Relaxed structures from a DFT study of a free-standing 1.66 nm diameter [100] nanowire of NiSi2 (Fm-3m); 90 atoms per repeat

They can include metastable forms, forms that only their symmetry keeps from distorting, and reference structures, such as a clean host or a free molecule. Many lattices were held, and may come from another functional.

A wire (30 Ni and 60 Si atoms), relaxed in PBEsol:
90
Lattice="5.3831 0 0 0 27.4 0 0 -13.7 23.7291" pbc="T F F"
Si 1.239 5.859 5.215
Si 4.144 5.859 5.215
Si 1.224 9.591 5.236
Si 4.159 9.591 5.236
Ni 2.692 3.952 5.287
Ni 2.692 7.709 5.259
Si 1.237 2.113 5.408
Si 4.146 2.113 5.408
Ni 2.692 11.273 5.377
Si 1.238 0.394 7.127
Si 4.146 0.394 7.127
Si 1.387 4.117 7.126
Si 3.996 4.117 7.126
Si 1.366 7.793 7.089
Si 4.017 7.793 7.089
Si 1.345 11.599 7.116
Si 4.038 11.599 7.116
Ni 0 5.962 7.257
Ni 0 9.631 7.273
Ni 0 2.41 7.425
Ni 0 13.34 7.442
Ni 2.692 0.274 8.966
Ni 2.692 7.756 9.016
Si 1.386 2.112 9.132
Si 3.997 2.112 9.132
Ni 2.692 4.049 9.064
Si 1.333 5.912 9.079
Si 4.05 5.912 9.079
Si 1.346 9.654 9.061
Si 4.037 9.654 9.061
Ni 2.692 11.442 9.084
Si 1.468 13.479 9.124
Si 3.915 13.479 9.124
Si 1.239 0.2 10.873
Si 4.144 0.2 10.873
Si 1.333 4.065 10.927
Si 4.05 4.065 10.927
Si 1.346 7.822 10.893
Si 4.037 7.822 10.893
Si 1.325 11.626 10.922
Si 4.058 11.626 10.922
Ni 0 2.243 10.978
Ni 0 5.973 10.987
Ni 0 9.699 10.958
Ni 0 13.456 11.007
Ni 2.692 0.244 12.723
Ni 2.692 7.727 12.742
Si 1.366 2.074 12.808
Si 4.017 2.074 12.808
Ni 2.692 4.001 12.771
Si 1.346 5.878 12.836
Si 4.037 5.878 12.836
Si 1.359 9.635 12.802
Si 4.024 9.635 12.802
Ni 2.692 11.457 12.751
Si 1.453 13.5 12.856
Si 3.93 13.5 12.856
Si 1.224 0.221 14.605
Si 4.159 0.221 14.605
Ni 0 2.258 14.645
Si 1.359 7.788 14.65
Si 4.024 7.788 14.65
Si 1.306 11.588 14.598
Si 4.077 11.588 14.598
Si 1.346 4.046 14.668
Si 4.038 4.046 14.668
Ni 0 5.944 14.713
Ni 0 9.651 14.666
Ni 0 13.426 14.763
Ni 2.692 0.36 16.287
Ni 2.692 11.29 16.305
Ni 2.692 4.069 16.456
Ni 2.692 7.738 16.472
Si 1.346 2.101 16.613
Si 4.037 2.101 16.613
Si 1.325 5.907 16.64
Si 4.058 5.907 16.64
Si 1.305 9.583 16.603
Si 4.078 9.583 16.603
Si 1.454 13.306 16.602
Si 3.929 13.306 16.602
Si 1.454 11.587 18.321
Si 3.929 11.587 18.321
Ni 0 2.427 18.352
Ni 0 9.748 18.442
Si 1.468 4.109 18.493
Si 3.915 4.109 18.493
Ni 0 5.991 18.471
Si 1.453 7.841 18.514
Si 3.93 7.841 18.514

A wire (30 Ni and 60 Si atoms), relaxed in r2SCAN:
90
Lattice="5.3831 0 0 0 27.4 0 0 -13.7 23.7291" pbc="T F F"
Si 1.233 5.856 5.227
Si 4.15 5.856 5.227
Si 1.213 9.592 5.244
Si 4.17 9.592 5.244
Ni 2.692 3.937 5.295
Ni 2.692 7.707 5.258
Si 1.218 2.106 5.415
Si 4.165 2.106 5.415
Ni 2.692 11.261 5.373
Si 1.218 0.4 7.12
Si 4.165 0.4 7.12
Si 1.383 4.119 7.133
Si 4 4.119 7.133
Si 1.367 7.792 7.088
Si 4.016 7.792 7.088
Si 1.346 11.6 7.114
Si 4.037 11.6 7.114
Ni 0 5.966 7.259
Ni 0 9.628 7.277
Ni 0 2.413 7.429
Ni 0 13.34 7.449
Ni 2.692 0.277 8.952
Ni 2.692 7.755 9.013
Si 1.384 2.116 9.134
Si 4 2.116 9.134
Ni 2.692 4.05 9.065
Si 1.333 5.913 9.081
Si 4.05 5.913 9.081
Si 1.346 9.651 9.064
Si 4.037 9.651 9.064
Ni 2.692 11.44 9.088
Si 1.478 13.471 9.121
Si 3.905 13.471 9.121
Si 1.233 0.211 10.872
Si 4.15 0.211 10.872
Si 1.332 4.066 10.928
Si 4.051 4.066 10.928
Si 1.345 7.822 10.893
Si 4.038 7.822 10.893
Si 1.324 11.628 10.922
Si 4.06 11.628 10.922
Ni 0 2.244 10.981
Ni 0 5.97 10.985
Ni 0 9.703 10.96
Ni 0 13.461 11.006
Ni 2.692 0.239 12.723
Ni 2.692 7.73 12.744
Ni 2.692 11.456 12.748
Si 1.368 2.072 12.807
Si 4.015 2.072 12.807
Ni 2.692 3.997 12.769
Si 1.346 5.878 12.836
Si 4.037 5.878 12.836
Si 1.359 9.634 12.801
Si 4.024 9.634 12.801
Si 1.459 13.489 12.857
Si 3.924 13.489 12.857
Si 1.214 0.229 14.609
Si 4.169 0.229 14.609
Ni 0 2.26 14.641
Si 1.359 7.787 14.648
Si 4.024 7.787 14.648
Si 1.308 11.584 14.595
Si 4.075 11.584 14.595
Si 1.345 4.049 14.665
Si 4.038 4.049 14.665
Ni 0 5.945 14.717
Ni 0 9.65 14.664
Ni 0 13.423 14.777
Ni 2.692 0.36 16.28
Ni 2.692 11.287 16.301
Ni 2.692 4.072 16.452
Ni 2.692 7.734 16.47
Si 1.345 2.1 16.615
Si 4.038 2.1 16.615
Si 1.325 5.908 16.641
Si 4.058 5.908 16.641
Si 1.309 9.581 16.596
Si 4.074 9.581 16.596
Si 1.474 13.3 16.609
Si 3.91 13.3 16.609
Si 1.474 11.594 18.314
Si 3.909 11.594 18.314
Ni 0 2.439 18.356
Ni 0 9.763 18.434
Si 1.479 4.108 18.485
Si 3.904 4.108 18.485
Ni 0 5.993 18.471
Si 1.459 7.844 18.503
Si 3.924 7.844 18.503
